Relaxed surfaces of La2O (P4/mmm)

Miller indices refer to the conventional cell with roughly a = 3.7 Å, c = 5.1 Å. A slab's termination, or an adsorbate's site, needn't be the most stable one. Unless it was free, the lattice is the bulk crystal's, which may come from another functional.

A (001) slab with O beyond the crystal's formula (La10O6), relaxed in r2SCAN:
16
Lattice="3.6744 0 0 0 7.3488 0 0 0 31.0222" pbc="T T F"
La 0 1.838 9.673
La 1.837 5.512 10.176
O 0 3.999 10.404
O 0 7.025 10.404
La 0 0.109 12.993
La 0 3.566 12.994
La 1.837 5.512 15.392
O 0 0 15.511
O 0 3.674 15.511
La 1.837 1.837 15.63
La 0 3.783 18.029
La 0 7.24 18.029
O 0 0.324 20.618
O 0 3.349 20.618
La 1.837 1.837 20.846
La 0 5.511 21.349

A (001) slab with La beyond the crystal's formula (La5O2), relaxed in r2SCAN:
7
Lattice="3.6744 0 0 0 3.6744 0 0 0 25.8948" pbc="T T F"
La 0 0 7.995
O 0 0 10.406
La 1.837 1.837 10.368
La 0 0 12.947
O 0 0 15.489
La 1.837 1.837 15.527
La 0 0 17.9

A (001) slab with La6 beyond the crystal's formula (La14O4), relaxed in r2SCAN:
18
Lattice="5.1964 0 0 0 5.1964 0 0 0 31.0222" pbc="T T F"
La 0 0 7.683
La 2.598 2.598 7.934
La 2.598 0 10.258
La 0 2.598 10.258
O 2.598 2.598 10.341
La 2.598 2.598 12.913
La 0 0 13.03
O 0 0 15.511
La 2.598 0 15.511
La 0 2.598 15.511
O 2.598 2.598 15.511
La 0 0 17.992
La 2.598 2.598 18.109
O 2.598 2.598 20.681
La 2.598 0 20.764
La 0 2.598 20.764
La 2.598 2.598 23.088
La 0 0 23.339
